Relaxed structures from a DFT study of an O vacancy near the interface of SiO2 on Si(001)

They can include metastable forms and reference structures, such as a clean host or a free molecule. Learned potentials proposed many of the starting structures, and made any amorphous part.

A reaction's end (H7O85Si166, charge +1), relaxed in r2SCAN:
258
Lattice="12.1738 0 0 0 12.1738 0 -0.3008 0.1299 29.8115" pbc="T T T"
O 5.985 6.07 0.099
Si 9.364 11.251 0.104
O 3.817 1.387 0.208
Si 2.473 8.954 0.404
Si 2.266 0.925 0.536
O 10.422 10.09 0.472
Si 4.497 5.555 0.639
Si 11.74 7.68 0.628
Si 7.12 10.565 0.623
Si 5.295 1.919 0.697
Si 11.914 3.908 0.729
Si 7.471 6.618 0.671
Si 9.567 3.284 0.889
O 9.882 0.307 1.004
Si 2.327 10.983 1.679
Si 3.527 7.34 1.823
Si 6.118 0.076 1.922
Si 1.119 2.433 1.947
Si 7.21 8.589 1.93
Si 10.914 9.432 1.917
Si 8.42 4.963 2.033
Si 12.108 5.868 1.979
Si 4.827 3.734 2.067
Si 9.665 1.393 2.213
Si 4.178 11.557 3.144
Si 5.332 8.006 3.24
Si 0.518 10.416 3.161
Si 2.924 3.137 3.313
Si 1.771 6.638 3.256
Si 9.047 9.089 3.327
Si 7.81 0.684 3.431
Si 11.585 1.779 3.446
Si 6.649 4.28 3.408
Si 10.254 5.551 3.384
Si 1.127 8.545 4.539
Si 3.548 1.216 4.56
Si 5.995 6.173 4.64
Si 4.753 9.799 4.627
Si 10.879 3.674 4.692
Si 2.367 4.914 4.72
Si 8.445 10.956 4.668
Si -0.048 12.106 4.721
Si 7.207 2.476 4.786
Si 9.654 7.338 4.758
Si 1.781 0.603 6.015
Si 5.333 1.827 6.019
Si 0.523 4.3 6.045
Si 4.203 5.522 6.038
Si 11.524 7.965 6.017
Si 2.931 9.149 5.97
Si 6.596 10.361 6.009
Si 10.263 11.55 6.047
Si 9.066 3.066 6.077
Si 7.801 6.728 6.057
Si 9.667 1.221 7.398
Si 1.143 2.448 7.367
Si 4.773 3.667 7.381
Si 8.426 4.895 7.412
Si -0.074 6.129 7.39
Si 3.565 7.346 7.378
Si 7.2 8.55 7.407
Si 10.879 9.748 7.418
Si 2.356 10.958 7.378
Si 5.984 12.185 7.377
Si 7.818 0.627 8.733
Si 11.494 1.847 8.741
Si 2.955 3.066 8.743
Si 10.268 5.513 8.746
Si 1.752 6.716 8.748
Si 4.169 11.562 8.746
Si 6.595 4.262 8.757
Si 5.384 7.931 8.769
Si 9.038 9.133 8.767
Si 0.532 10.382 8.758
Si 3.557 1.23 10.096
Si 7.222 2.446 10.113
Si 10.893 3.681 10.103
Si 2.367 4.887 10.114
Si 5.977 6.082 10.132
Si 9.632 7.295 10.132
Si 1.124 8.537 10.097
Si 4.775 9.756 10.12
Si 8.425 10.98 10.096
Si -0.077 12.216 10.115
Si 10.253 11.605 11.443
Si 1.743 0.638 11.488
Si 5.383 1.833 11.454
Si 9.056 3.086 11.458
Si 0.562 4.258 11.473
Si 4.161 5.484 11.527
Si 7.807 6.668 11.502
Si 11.475 7.914 11.456
Si 2.945 9.122 11.457
Si 6.599 10.387 11.464
Si 9.665 1.27 12.803
Si -0.038 6.087 12.806
Si 7.17 8.534 12.785
Si 10.829 9.754 12.766
Si 2.321 10.939 12.789
Si 5.987 12.212 12.839
Si 1.183 2.463 12.893
Si 4.789 3.625 12.858
Si 8.434 4.847 12.906
Si 3.53 7.332 12.874
Si 8.973 9.2 14.099
Si 0.483 10.297 14.115
Si 4.132 11.537 14.145
Si 7.829 0.735 14.167
Si 11.487 1.841 14.186
Si 10.345 5.49 14.169
Si 5.376 7.957 14.191
Si 3.035 2.998 14.306
Si 6.571 4.215 14.276
Si 1.72 6.684 14.262
Si 9.681 7.388 15.396
Si 8.363 11.051 15.445
Si -0.11 12.124 15.449
Si 5.973 6.13 15.522
Si 3.583 1.086 15.646
Si 10.912 3.652 15.582
Si 2.487 4.888 15.622
Si 1.026 8.514 15.597
Si 4.765 9.765 15.566
Si 7.136 2.389 15.748
Si 7.945 6.583 16.67
Si 10.266 11.404 16.75
Si 1.772 0.083 16.832
Si 8.895 3.551 16.847
Si 2.821 9.334 16.836
Si 6.436 10.913 16.788
Si 0.651 4.23 16.889
Si 11.179 8.423 16.873
Si 5.54 1.036 17.007
Si 4.295 5.55 17.046
O 8.424 5.094 17.213
O 10.708 9.916 17.299
O 2.315 10.8 17.347
O 0.179 5.643 17.598
H 4.769 4.326 17.76
H 10.018 0.109 17.924
O 7.864 7.609 17.941
O 1.272 0.734 18.245
O 1.044 3.315 18.181
O 3.061 8.403 18.182
O 6.899 10.153 18.186
O 9.264 3.074 18.407
O 11.142 7.737 18.403
Si 4.154 7.297 18.666
Si 11.64 6.301 18.84
Si 7.041 8.675 18.832
H 10.303 5.389 18.994
O 5.547 8.07 18.977
Si 1.608 2.077 19.055
Si 4.628 1.347 19.206
O 3.215 2.191 19.241
Si 9.615 4.041 19.625
O 4.355 12.026 19.815
O 5.64 2.157 20.187
O 0.185 6.162 20.229
O 3.713 6.725 20.152
O 7.851 8.821 20.222
O 8.44 4.742 20.41
O 0.819 2.014 20.47
O 10.826 3.486 20.462
H 2.133 11.061 20.586
O 6.078 5.748 20.784
O 8.03 1.512 21.05
H 2.377 7.775 20.966
O 10.597 0.937 21.108
O 8.74 11.174 21.108
Si 3.468 11.413 21.058
Si 11.573 2.231 21.195
Si 4.717 6.383 21.405
Si 6.572 2.05 21.503
Si 7.276 4.977 21.529
O 1.619 8.012 21.518
Si 8.123 9.736 21.534
Si 9.127 0.469 21.635
Si 0.457 6.916 21.661
O 4.182 10.109 21.694
O 6.787 3.547 22.089
O 11.27 7.659 22.064
O 3.376 0.386 22.201
O 5.09 7.73 22.195
O 4.023 5.269 22.339
O 6.71 9.887 22.289
O 9.177 9.076 22.547
O 5.895 1.106 22.636
Si 5.238 9.294 22.592
O 11.772 2.706 22.717
O 0.784 5.697 22.657
O 7.792 5.888 22.753
O 9.047 0.562 23.246
Si 4.364 1.16 23.212
O 3.934 2.712 23.159
O 9.964 4.607 23.204
Si 10.369 8.27 23.251
Si 3.887 4.25 23.595
Si 10.991 3.545 23.868
Si 8.947 5.681 23.878
O 9.724 7.068 24.133
Si 1.082 5.323 24.198
O 11.297 9.17 24.226
O 5 9.452 24.191
O 2.453 4.5 24.28
O 11.315 0.269 24.445
Si 9.857 0.948 24.587
O 4.266 0.474 24.68
O 10.088 2.541 24.745
O -0.099 4.353 24.749
O 5.05 4.531 24.689
O 1.158 6.687 25.036
O 1.714 12.014 24.954
O 4.813 7.071 25.118
O 8.357 5.12 25.257
Si 5.447 8.522 25.45
O 7.074 8.5 25.594
Si 0.236 12.183 25.597
Si 3.103 0.121 25.759
Si 11.188 9.403 25.841
O 9.071 0.441 25.877
Si 4.944 5.645 25.865
O 9.594 9.443 26.09
O -0.237 10.78 26.291
O 0.325 1.345 26.55
Si 1.129 7.398 26.49
O 2.274 8.541 26.501
O 11.874 8.159 26.636
Si 8.079 9.273 26.617
O 2.921 1.415 26.725
Si 7.738 5.088 26.749
O 3.327 11.021 26.722
O 3.661 5.283 26.755
O 6.274 5.77 26.761
O 7.455 10.759 26.802
O 4.831 8.987 26.876
O 7.444 3.567 27.183
Si 8.28 12.101 27.172
Si 3.338 9.497 27.258
Si 1.566 1.945 27.453
O 1.753 3.567 27.605
O 1.381 6.226 27.598
O 7.275 1.047 27.733
O 8.738 5.886 27.745
Si 2.475 5.023 27.814
O 8.177 8.479 28.017
O 9.325 11.732 28.349
Si 7.284 2.52 28.398
Si 8.746 7.158 28.788
O 3.031 9.396 28.844
O 1.276 1.22 28.874
H -0.159 4.274 29.131
O 5.893 2.605 29.238
H 6.031 10.477 29.192
O 8.565 2.799 29.336
O 3.169 5.161 29.271
O 10.278 7.426 29.312
O 0.679 8.458 29.807

A reaction's end (H7O85Si166, charge +1), relaxed in r2SCAN:
258
Lattice="12.1738 0 0 0 12.1738 0 -0.3008 0.1299 29.8115" pbc="T T T"
O 5.98 6.068 0.098
Si 9.361 11.253 0.095
O 3.816 1.384 0.208
Si 2.473 8.954 0.393
Si 2.263 0.927 0.528
O 10.416 10.09 0.467
Si 4.489 5.555 0.632
Si 11.739 7.68 0.624
Si 7.117 10.563 0.618
Si 5.294 1.917 0.694
Si 11.911 3.908 0.727
Si 7.468 6.615 0.665
Si 9.563 3.282 0.886
O 9.876 0.304 1.004
Si 2.323 10.982 1.671
Si 3.523 7.341 1.819
Si 6.115 0.072 1.919
Si 1.115 2.43 1.944
Si 7.207 8.586 1.926
Si 10.909 9.432 1.911
Si 8.415 4.961 2.031
Si 12.104 5.868 1.978
Si 4.821 3.733 2.062
Si 9.659 1.391 2.211
Si 4.173 11.553 3.14
Si 5.329 8.003 3.238
Si 0.515 10.413 3.156
Si 2.92 3.134 3.31
Si 1.768 6.636 3.253
Si 9.043 9.086 3.324
Si 7.804 0.68 3.43
Si 11.579 1.776 3.443
Si 6.642 4.277 3.405
Si 10.249 5.549 3.383
Si 1.12 8.542 4.537
Si 3.542 1.212 4.557
Si 5.988 6.168 4.641
Si 4.747 9.795 4.625
Si 10.873 3.67 4.691
Si 2.362 4.91 4.718
Si 8.438 10.951 4.666
Si 12.12 12.102 4.717
Si 7.2 2.472 4.785
Si 9.647 7.335 4.758
Si 1.775 0.6 6.012
Si 5.326 1.821 6.018
Si 0.519 4.295 6.045
Si 4.197 5.515 6.04
Si 11.518 7.96 6.017
Si 2.924 9.144 5.97
Si 6.589 10.356 6.008
Si 10.257 11.545 6.044
Si 9.059 3.061 6.076
Si 7.794 6.724 6.059
Si 9.66 1.215 7.397
Si 1.138 2.442 7.367
Si 4.766 3.658 7.384
Si 8.418 4.888 7.414
Si 12.093 6.122 7.391
Si 3.557 7.34 7.379
Si 7.191 8.545 7.41
Si 10.87 9.743 7.417
Si 2.347 10.954 7.375
Si 5.975 12.179 7.378
Si 7.811 0.62 8.733
Si 11.489 1.842 8.739
Si 10.261 5.505 8.748
Si 4.157 11.557 8.747
Si 2.949 3.053 8.75
Si 6.587 4.254 8.761
Si 1.745 6.706 8.752
Si 5.374 7.926 8.774
Si 9.03 9.129 8.768
Si 0.523 10.378 8.756
Si 3.549 1.217 10.109
Si 7.214 2.436 10.116
Si 10.884 3.672 10.104
Si 2.362 4.875 10.119
Si 5.967 6.074 10.135
Si 9.622 7.288 10.132
Si 1.115 8.531 10.093
Si 4.761 9.754 10.123
Si 8.417 10.976 10.101
Si -0.083 12.212 10.115
Si 10.248 11.607 11.445
Si 1.731 0.618 11.501
Si 5.38 1.82 11.465
Si 9.048 3.074 11.461
Si 0.555 4.243 11.475
Si 4.155 5.472 11.536
Si 7.797 6.663 11.504
Si 11.467 7.91 11.45
Si 2.929 9.115 11.462
Si 6.584 10.39 11.464
Si 9.657 1.265 12.819
Si -0.043 6.08 12.795
Si 7.146 8.533 12.774
Si 10.817 9.751 12.759
Si 2.304 10.918 12.813
Si 1.171 2.445 12.902
Si 4.795 3.614 12.869
Si 8.422 4.836 12.903
Si 3.522 7.326 12.877
Si 5.987 12.207 12.861
Si 10.338 5.489 14.148
Si 8.947 9.219 14.072
Si 0.454 10.276 14.139
Si 7.832 0.737 14.2
Si 11.481 1.824 14.209
Si 5.362 7.958 14.195
Si 4.124 11.525 14.157
Si 3.034 2.97 14.302
Si 6.575 4.203 14.295
Si 1.708 6.673 14.262
Si 9.637 7.395 15.333
Si 5.958 6.128 15.515
Si 8.357 11.039 15.466
Si -0.132 12.098 15.485
Si 10.892 3.662 15.578
Si 2.507 4.872 15.611
Si 0.993 8.48 15.633
Si 4.753 9.757 15.584
Si 3.579 1.073 15.659
Si 7.159 2.399 15.794
Si 7.924 6.613 16.649
Si 0.672 4.157 16.847
Si 6.422 10.922 16.805
Si 10.255 11.351 16.798
Si 1.765 12.242 16.847
Si 8.918 3.589 16.911
Si 11.078 8.349 16.894
Si 2.806 9.315 16.851
Si 5.538 1.046 17.018
Si 4.3 5.543 17.055
O 8.424 5.14 17.189
H 0.662 6.458 17.239
O 10.694 9.856 17.353
O 2.301 10.781 17.36
O 0.273 5.662 17.663
H 4.771 4.309 17.753
O 7.856 7.671 17.891
H 10.008 12.225 17.975
O 0.999 3.305 18.188
O 3.046 8.373 18.189
O 6.887 10.191 18.215
O 1.264 0.731 18.25
O 10.95 7.526 18.325
O 9.386 3.209 18.441
Si 4.164 7.29 18.677
Si 7.041 8.7 18.833
Si 11.338 6.1 18.965
O 5.548 8.088 18.95
Si 1.594 2.07 19.07
Si 4.617 1.358 19.212
O 3.202 2.206 19.217
Si 9.853 4.307 19.558
O 4.334 12.032 19.801
O 5.615 2.171 20.196
O 0.188 6.264 20.179
O 3.759 6.71 20.16
O 7.856 8.817 20.22
O 8.593 4.922 20.354
O 0.825 2.012 20.485
O 10.855 3.521 20.523
H 2.127 11.08 20.623
O 6.157 5.773 20.748
O 7.998 1.399 20.983
H 2.404 7.803 21.004
O 10.608 0.943 21.091
O 8.835 11.123 21.139
Si 3.475 11.419 21.067
Si 11.569 2.248 21.206
Si 4.796 6.378 21.393
Si 6.612 2.062 21.469
Si 7.405 5.022 21.451
Si 8.142 9.719 21.544
Si 9.149 0.455 21.618
Si 0.463 6.943 21.634
O 1.644 8.03 21.553
O 4.19 10.103 21.679
O 6.938 3.564 21.972
O 11.283 7.69 22.064
O 3.425 0.395 22.204
O 5.145 7.737 22.177
O 4.114 5.259 22.324
O 6.718 9.927 22.267
O 0.777 5.706 22.622
O 9.136 9.008 22.58
Si 5.26 9.302 22.577
O 5.927 1.185 22.656
O 11.79 2.664 22.747
O 7.841 5.9 22.739
O 9.057 0.614 23.227
Si 4.394 1.189 23.22
O 3.918 2.726 23.176
O 9.986 4.584 23.221
Si 10.376 8.256 23.265
Si 3.918 4.27 23.592
Si 11.021 3.53 23.882
Si 8.974 5.669 23.877
Si 1.091 5.351 24.164
O 9.778 7.039 24.158
O 11.285 9.187 24.23
O 5.016 9.452 24.176
O 2.488 4.576 24.257
O 11.311 0.251 24.444
Si 9.864 0.956 24.582
O 4.285 0.488 24.683
O -0.057 4.355 24.738
O 5.075 4.527 24.7
O 10.127 2.539 24.786
O 1.724 12.021 24.945
O 1.141 6.717 25.005
O 4.821 7.07 25.112
O 8.357 5.118 25.253
Si 5.455 8.523 25.439
O 7.081 8.503 25.59
Si 0.243 12.184 25.588
Si 3.113 0.13 25.75
Si 11.19 9.413 25.845
O 9.058 0.434 25.858
Si 4.958 5.649 25.866
O 9.598 9.455 26.109
O -0.223 10.784 26.295
O 0.331 1.347 26.54
Si 1.128 7.407 26.468
O 2.276 8.548 26.486
O 11.877 8.168 26.638
Si 8.079 9.276 26.619
O 2.927 1.419 26.722
Si 7.744 5.091 26.743
O 3.333 11.028 26.715
O 3.678 5.283 26.759
O 6.284 5.785 26.766
O 7.45 10.759 26.808
O 4.834 8.991 26.863
O 7.44 3.573 27.183
Si 3.34 9.501 27.243
Si 8.278 12.103 27.161
Si 1.57 1.95 27.443
O 1.756 3.571 27.598
O 1.386 6.229 27.568
O 7.274 1.05 27.726
O 8.747 5.884 27.742
Si 2.477 5.029 27.801
O 8.171 8.477 28.019
O 9.323 11.74 28.343
Si 7.282 2.521 28.392
Si 8.746 7.156 28.783
O 3.029 9.396 28.832
O 1.276 1.228 28.867
H -0.159 4.274 29.13
O 5.893 2.603 29.237
H 6.022 10.474 29.191
O 8.562 2.797 29.335
O 3.156 5.171 29.267
O 10.276 7.425 29.312
O 0.679 8.455 29.805

A reaction's end (H7O85Si166, charge +1), relaxed in HSE06:
258
Lattice="12.1738 0 0 0 12.1738 0 -0.3008 0.1299 29.8115" pbc="T T T"
O 0.977 8.332 0.029
O 5.989 6.082 0.13
Si 9.37 11.265 0.127
O 3.824 1.377 0.249
Si 2.469 8.959 0.421
O 10.432 10.117 0.509
Si 2.271 0.926 0.565
Si 5.302 1.915 0.72
Si 4.499 5.564 0.65
Si 7.473 6.627 0.697
Si 11.735 7.689 0.653
Si 7.13 10.571 0.651
Si 11.912 3.913 0.766
Si 9.567 3.297 0.925
O 9.866 0.333 1.015
Si 2.328 10.984 1.703
Si 3.526 7.345 1.837
Si 6.121 0.075 1.948
Si 10.916 9.441 1.942
Si 1.12 2.434 1.972
Si 12.105 5.877 2.003
Si 7.212 8.596 1.955
Si 4.827 3.739 2.076
Si 8.42 4.976 2.062
Si 9.661 1.402 2.237
Si 0.523 10.416 3.183
Si 4.179 11.556 3.162
Si 2.927 3.142 3.326
Si 1.773 6.642 3.271
Si 5.33 8.009 3.254
Si 9.048 9.092 3.348
Si 6.645 4.283 3.422
Si 10.255 5.558 3.407
Si 7.809 0.685 3.454
Si 11.585 1.777 3.462
Si 3.548 1.218 4.569
Si 1.129 8.546 4.554
Si 4.752 9.8 4.642
Si 10.878 3.674 4.702
Si 2.367 4.916 4.731
Si 5.992 6.176 4.651
Si 8.445 10.956 4.684
Si -0.049 12.105 4.737
Si 7.204 2.48 4.8
Si 9.654 7.342 4.777
Si 1.782 0.605 6.023
Si 5.33 1.828 6.027
Si 4.202 5.524 6.047
Si 11.526 7.967 6.028
Si 2.93 9.149 5.982
Si 6.595 10.361 6.019
Si 9.065 3.068 6.084
Si 0.523 4.3 6.051
Si 7.798 6.729 6.066
Si 10.262 11.55 6.058
Si 9.664 1.222 7.402
Si 1.141 2.448 7.369
Si 4.771 3.667 7.384
Si 8.424 4.895 7.416
Si -0.075 6.128 7.393
Si 3.563 7.346 7.384
Si 7.198 8.55 7.413
Si 10.878 9.748 7.425
Si 2.354 10.959 7.383
Si 5.981 12.186 7.381
Si 7.816 0.627 8.733
Si 11.492 1.848 8.739
Si 2.953 3.065 8.742
Si 10.267 5.512 8.746
Si 1.749 6.714 8.749
Si 4.167 11.563 8.747
Si 6.593 4.261 8.756
Si 5.382 7.929 8.771
Si 9.037 9.131 8.768
Si 0.53 10.384 8.76
Si -0.08 0.044 10.111
Si 3.554 1.23 10.092
Si 7.219 2.446 10.109
Si 10.89 3.68 10.098
Si 2.365 4.885 10.109
Si 5.975 6.079 10.128
Si 9.63 7.292 10.129
Si 1.121 8.536 10.091
Si 4.772 9.756 10.115
Si 8.423 10.98 10.092
Si 5.381 1.832 11.446
Si 9.053 3.084 11.449
Si 11.472 7.912 11.446
Si 2.941 9.121 11.446
Si 10.25 11.606 11.435
Si 1.739 0.639 11.48
Si 0.56 4.255 11.464
Si 4.158 5.481 11.518
Si 7.805 6.664 11.494
Si 6.596 10.387 11.454
Si 9.662 1.27 12.794
Si 4.784 3.623 12.847
Si -0.041 6.084 12.79
Si 7.168 8.532 12.767
Si 10.827 9.754 12.751
Si 2.316 10.938 12.773
Si 5.987 12.211 12.827
Si 1.179 2.461 12.884
Si 8.43 4.843 12.895
Si 3.527 7.329 12.857
Si 8.969 9.201 14.077
Si 0.482 10.295 14.097
Si 4.129 11.537 14.122
Si 7.826 0.736 14.154
Si 11.483 1.839 14.174
Si 10.342 5.486 14.15
Si 1.718 6.68 14.24
Si 5.374 7.954 14.168
Si 3.031 2.996 14.294
Si 6.566 4.21 14.262
Si 9.676 7.387 15.365
Si 8.363 11.049 15.424
Si -0.113 12.118 15.431
Si 5.97 6.129 15.497
Si 4.761 9.765 15.533
Si 3.579 1.079 15.624
Si 10.907 3.653 15.566
Si 2.483 4.89 15.604
Si 1.028 8.509 15.571
Si 7.125 2.385 15.734
Si 7.942 6.587 16.642
Si 10.268 11.39 16.729
Si 8.884 3.556 16.826
Si 11.18 8.412 16.839
Si 2.825 9.326 16.806
Si 6.43 10.911 16.753
Si 1.772 12.244 16.81
Si 0.651 4.221 16.872
Si 5.529 1.024 16.988
Si 4.295 5.547 17.02
O 8.42 5.099 17.181
O 10.714 9.903 17.265
O 2.318 10.788 17.313
O 0.183 5.615 17.612
H 4.767 4.32 17.726
H 10.023 0.086 17.909
O 7.864 7.617 17.907
O 1.06 3.283 18.137
O 3.076 8.391 18.144
O 6.884 10.149 18.149
O 1.28 0.712 18.226
O 9.238 3.084 18.387
O 11.137 7.719 18.362
Si 4.164 7.29 18.641
Si 11.625 6.292 18.826
Si 7.041 8.678 18.801
O 5.556 8.059 18.949
Si 1.609 2.057 19.03
H 10.278 5.389 18.967
Si 4.62 1.32 19.2
O 3.213 2.173 19.227
Si 9.604 4.04 19.606
O 4.332 12.012 19.823
O 3.726 6.723 20.129
O 5.644 2.118 20.174
O 0.13 6.165 20.231
O 7.853 8.839 20.188
O 0.806 2.004 20.438
O 10.819 3.47 20.422
O 8.448 4.744 20.411
H 2.119 11.054 20.622
O 6.095 5.765 20.783
H 2.365 7.765 20.919
O 10.589 0.934 21.101
O 8.023 1.496 21.071
O 8.739 11.17 21.116
Si 3.458 11.411 21.08
Si 11.566 2.226 21.168
Si 4.722 6.383 21.388
O 1.601 8.029 21.445
Si 6.562 2.037 21.498
Si 7.278 4.971 21.524
Si 8.117 9.73 21.515
Si 9.129 0.461 21.647
Si 0.445 6.939 21.642
O 4.178 10.116 21.72
O 6.771 3.541 22.056
O 11.276 7.688 22.071
O 3.374 0.389 22.215
O 5.065 7.726 22.193
O 4.035 5.256 22.307
O 6.704 9.864 22.267
O 9.164 9.062 22.525
O 5.883 1.116 22.646
O 0.802 5.736 22.642
Si 5.235 9.284 22.595
O 11.767 2.715 22.683
O 7.786 5.856 22.767
Si 4.356 1.167 23.226
O 3.925 2.716 23.172
O 9.969 4.61 23.207
Si 10.354 8.276 23.248
O 9.069 0.552 23.257
Si 3.894 4.261 23.579
Si 11.003 3.546 23.848
Si 8.949 5.672 23.884
O 9.711 7.068 24.117
Si 1.092 5.343 24.177
O 11.263 9.18 24.234
O 5.021 9.44 24.195
O 2.466 4.533 24.259
O 11.328 0.277 24.468
Si 9.871 0.952 24.597
O 4.258 0.486 24.695
O 10.109 2.544 24.732
O -0.078 4.355 24.713
O 5.055 4.552 24.667
O 1.16 6.695 25.031
O 1.716 12.018 24.977
O 4.813 7.078 25.151
O 8.383 5.12 25.276
Si 5.45 8.528 25.471
O 7.072 8.515 25.631
Si 0.241 12.181 25.621
Si 3.103 0.128 25.777
Si 11.184 9.399 25.85
O 9.085 0.458 25.891
Si 4.949 5.64 25.865
O 9.598 9.432 26.125
O -0.239 10.773 26.297
Si 1.138 7.398 26.486
O 2.276 8.543 26.512
O 0.334 1.331 26.585
O 11.884 8.156 26.629
Si 8.082 9.284 26.648
O 2.924 1.415 26.747
O 3.321 11.027 26.737
Si 7.75 5.092 26.762
O 3.678 5.248 26.755
O 6.282 5.757 26.752
O 7.476 10.776 26.821
O 4.824 9.005 26.887
O 7.459 3.577 27.212
Si 8.302 12.115 27.19
Si 3.331 9.504 27.271
Si 1.574 1.943 27.48
O 1.76 3.564 27.63
O 1.402 6.22 27.582
O 7.302 1.063 27.752
Si 2.491 5.019 27.817
O 8.732 5.906 27.759
O 8.173 8.492 28.049
Si 7.296 2.53 28.425
O 9.334 11.739 28.372
Si 8.743 7.169 28.81
O 1.29 1.226 28.903
O 3.017 9.403 28.855
H -0.166 4.273 29.167
H 6.039 10.483 29.224
O 5.904 2.591 29.262
O 3.182 5.182 29.27
O 10.271 7.435 29.341
O 8.564 2.827 29.37
